Relaxed structures: TaVAl6

The V and Ta atoms of TaVAl6 were arranged in different patterns on the sites that they share. All patterns used one cell of 24 atoms with 6 of these sites, and the atoms and the lattice relaxed.

TaVAl6 (P4/mmm), relaxed in PBEsol (VASP):
{"group": "P4/mmm", "cell": {"a": 3.789, "c": 8.378}, "sites": [["Al", "1b", 0, 0, 0.5], ["Al", "1c", 0.5, 0.5, 0], ["Al", "4i", 0, 0.5, 0.2557], ["Ta", "1a", 0, 0, 0], ["V", "1d", 0.5, 0.5, 0.5]]}

TaVAl6 (Cmmm), relaxed in r2SCAN (VASP):
{"group": "Cmmm", "cell": {"a": 5.365, "b": 16.077, "c": 8.38}, "sites": [["Al", "2b", 0, 0.5, 0], ["Al", "2d", 0, 0, 0.5], ["Al", "4i", 0, 0.1636, 0], ["Al", "4j", 0, 0.3307, 0.5], ["Al", "8m", 0.25, 0.25, 0.2543], ["Al", "16r", 0.2478, 0.0834, 0.2508], ["Ta", "2c", 0, 0.5, 0.5], ["Ta", "4i", 0, 0.3323, 0], ["V", "2a", 0, 0, 0], ["V", "4j", 0, 0.1659, 0.5]]}

TaVAl6 (Cmmm), relaxed in PBEsol (VASP):
{"group": "Cmmm", "cell": {"a": 5.36, "b": 16.061, "c": 8.391}, "sites": [["Al", "2a", 0, 0, 0], ["Al", "2c", 0, 0.5, 0.5], ["Al", "4i", 0, 0.3364, 0], ["Al", "4j", 0, 0.1694, 0.5], ["Al", "8m", 0.25, 0.25, 0.2543], ["Al", "16r", 0.2478, 0.4166, 0.2507], ["Ta", "2d", 0, 0, 0.5], ["Ta", "4i", 0, 0.1677, 0], ["V", "2b", 0, 0.5, 0], ["V", "4j", 0, 0.3341, 0.5]]}

TaVAl6 (Amm2), relaxed in PBEsol (VASP):
{"group": "Amm2", "cell": {"a": 8.391, "b": 5.359, "c": 16.063}, "sites": [["Al", "2a", 0, 0, 0.1633], ["Al", "2a", 0, 0, 0.5001], ["Al", "2a", 0, 0, 0.8365], ["Al", "2b", 0.5, 0, 0.003], ["Al", "2b", 0.5, 0, 0.3336], ["Al", "2b", 0.5, 0, 0.6636], ["Al", "8f", 0.2507, 0.2499, 0.4178], ["Al", "8f", 0.2525, 0.249, 0.0828], ["Al", "8f", 0.2526, 0.2488, 0.2494], ["Ta", "2a", 0, 0, 0.3327], ["Ta", "2a", 0, 0, 0.6669], ["Ta", "2b", 0.5, 0, 0.8338], ["V", "2a", 0, 0, 0.0004], ["V", "2b", 0.5, 0, 0.1667], ["V", "2b", 0.5, 0, 0.4996]]}
